Relaxed structures from a DFT study of C on Al's site next to C on Al's site in Al2O3 (R-3c)

They can include metastable forms, forms that only their symmetry keeps from distorting, and reference structures, such as a clean host or a free molecule. Many lattices were held, and may come from another functional. Learned potentials proposed many of the starting structures, and made any amorphous part.

A supercell with the defect (74 Al, 2 C and 114 O atoms, charge -2), relaxed in r2SCAN:
190
Lattice="4.7596 10.9917 -4.3321 7.1393 -9.6178 -4.3321 -11.8989 -1.374 -4.3321" pbc="T T T"
Al 0.005 0.004 -11.14
Al 0.023 -2.757 -10.616
Al -2.352 1.382 -10.552
Al 2.403 1.398 -10.617
O -0.634 1.292 -9.857
O -3.121 -5.364 -9.754
O -0.916 -4.139 -9.807
O 1.667 -2.872 -9.758
O -0.651 -1.247 -9.829
O 1.555 -0.017 -9.801
O -3.104 2.868 -9.758
O 1.665 2.874 -9.778
O -0.906 4.156 -9.815
O -3.112 -2.812 -9.728
O 4.051 -1.279 -9.739
O -3.262 -0.003 -9.707
O 6.202 -0.003 -9.705
O 4.026 1.263 -9.735
O -3.119 5.376 -9.745
Al -0.004 2.796 -8.961
Al -4.762 -5.485 -8.905
Al 0.006 -5.478 -8.923
Al -2.231 -1.375 -8.878
Al 2.431 -1.419 -8.897
Al 7.138 -1.389 -8.889
Al -4.782 2.768 -8.873
Al 4.749 2.755 -8.898
Al -2.397 6.846 -8.895
Al 0.232 0.038 -8.553
Al -4.758 -8.229 -8.44
Al -2.376 -4.1 -8.427
Al 2.374 -4.14 -8.406
Al 4.772 0.003 -8.402
Al 9.514 -0.002 -8.439
Al -4.768 0.122 -8.422
Al -2.372 4.074 -8.395
Al 2.397 4.146 -8.435
Al -4.75 8.237 -8.431
O -1.344 -0.042 -7.843
O -1.608 -2.656 -7.729
O -1.338 2.827 -7.689
O -3.822 -9.614 -7.624
O -6.404 -8.347 -7.599
O -1.671 -8.339 -7.591
O -4.022 -6.735 -7.612
O 0.714 -6.747 -7.571
O -6.208 -5.48 -7.598
O -1.464 -5.49 -7.599
O 5.502 -4.254 -7.575
O -4.027 -4.178 -7.571
O 0.718 -4.217 -7.584
O 3.15 -2.652 -7.584
O -6.344 -2.602 -7.56
O 7.869 -2.634 -7.572
O 0.988 -1.379 -7.615
O 5.693 -1.37 -7.556
O 10.439 -1.368 -7.595
O -6.432 -0.095 -7.584
O 3.138 -0.118 -7.571
O 7.871 -0.102 -7.568
O 0.813 1.496 -7.636
O 5.497 1.48 -7.565
O 10.247 1.485 -7.6
O -4.218 1.572 -7.626
O 8.072 2.749 -7.568
O -6.31 2.798 -7.588
O 3.315 2.752 -7.587
O -4.025 4.03 -7.575
O 0.788 4.037 -7.599
O 5.486 4.019 -7.578
O -6.411 5.617 -7.596
O -1.657 5.6 -7.568
O 3.119 5.616 -7.584
O -3.845 6.863 -7.574
O -6.399 8.136 -7.623
O -1.665 8.117 -7.551
O -4.026 9.729 -7.594
O 3.295 -5.479 -7.522
O 0.906 6.836 -7.515
O -3.715 -1.019 -7.289
Al -7.124 -6.86 -6.729
Al 2.357 -6.861 -6.714
Al -2.386 -6.843 -6.743
Al 4.782 -2.76 -6.723
Al -0.117 -2.672 -6.746
Al 9.524 -2.74 -6.744
Al -7.143 1.407 -6.748
Al 2.396 1.373 -6.737
Al 7.157 1.387 -6.721
Al -4.762 5.466 -6.727
Al 0 5.452 -6.736
Al 4.756 5.504 -6.741
Al -2.403 9.593 -6.712
Al -4.675 -2.705 -6.596
C -1.804 0.269 -6.65
Al -0.085 2.705 -6.4
Al -4.759 -5.452 -6.262
Al 0.002 -5.466 -6.27
Al 4.754 -5.504 -6.253
Al -7.156 -1.373 -6.26
C -2.956 -0.269 -6.347
Al -4.643 2.672 -6.251
Al -9.541 2.76 -6.274
Al 4.757 2.76 -6.265
Al -2.374 6.843 -6.254
Al 2.364 6.86 -6.268
Al 7.143 6.861 -6.256
Al 2.375 -9.622 -6.189
Al 2.384 -1.407 -6.249
Al 7.157 -1.354 -6.24
O -1.044 1.019 -5.708
O 6.401 2.651 -5.458
O 4.032 -9.729 -5.397
O 1.639 -8.136 -5.374
O 6.408 -8.142 -5.428
O -0.914 -6.863 -5.422
O 3.84 -6.875 -5.401
O -3.103 -5.6 -5.429
O 1.652 -5.617 -5.402
O 6.409 -5.61 -5.425
O -5.547 -4.036 -5.399
O -0.734 -4.029 -5.422
O 4.07 -4.01 -5.402
O -8.075 -2.752 -5.41
O 1.55 -2.798 -5.409
O 6.237 -2.734 -5.414
O -0.542 -1.572 -5.371
O -10.256 -1.48 -5.432
O -5.572 -1.496 -5.362
O 4.061 -1.475 -5.399
O -7.897 0.117 -5.426
O 1.672 0.095 -5.413
O 6.458 0.128 -5.357
O -10.453 1.37 -5.442
O -5.747 1.379 -5.382
O 3.839 1.384 -5.415
O 1.584 2.602 -5.437
O -7.909 2.652 -5.412
O -5.478 4.217 -5.413
O -0.732 4.178 -5.426
O 3.999 4.231 -5.433
O -3.295 5.489 -5.397
O 1.448 5.48 -5.399
O 6.204 5.499 -5.421
O -0.738 6.735 -5.385
O 4.019 6.758 -5.415
O 1.645 8.347 -5.397
O 6.413 8.347 -5.419
O 3.826 9.618 -5.429
O -3.422 -2.827 -5.308
O -3.152 2.656 -5.268
O -3.416 0.043 -5.154
Al 4.764 -8.242 -4.558
Al -2.388 -4.074 -4.602
Al 2.416 -4.132 -4.572
Al 0.008 -0.122 -4.575
Al -9.532 -0.003 -4.596
Al 4.781 0.02 -4.556
Al -2.384 4.1 -4.57
Al 2.35 4.09 -4.594
Al 4.759 8.246 -4.592
Al -4.991 -0.038 -4.444
Al 2.38 -6.872 -4.073
Al 0.022 -2.768 -4.124
Al 4.789 -2.716 -4.071
Al -7.191 1.419 -4.1
Al -2.528 1.375 -4.12
Al 2.359 1.354 -4.109
Al 0.002 5.485 -4.093
Al 4.723 5.506 -4.093
Al -4.756 -2.796 -4.036
O 3.12 -5.384 -3.25
O -1.497 0.003 -3.29
O 3.3 -0.01 -3.25
O 0.682 1.246 -3.307
O -1.648 2.811 -3.269
O 3.079 2.849 -3.266
O 0.903 4.109 -3.251
O 3.07 5.384 -3.263
O 0.935 -4.125 -3.244
O -1.656 -2.868 -3.239
O 3.14 -2.857 -3.231
O 0.738 -1.277 -3.207
O -6.314 0.017 -3.196
O -4.109 1.246 -3.168
O -4.126 -1.293 -3.14
Al -2.408 -1.382 -2.445
Al 2.382 -1.386 -2.4
Al -0.018 2.727 -2.425
Al -0.018 -0.013 -1.944
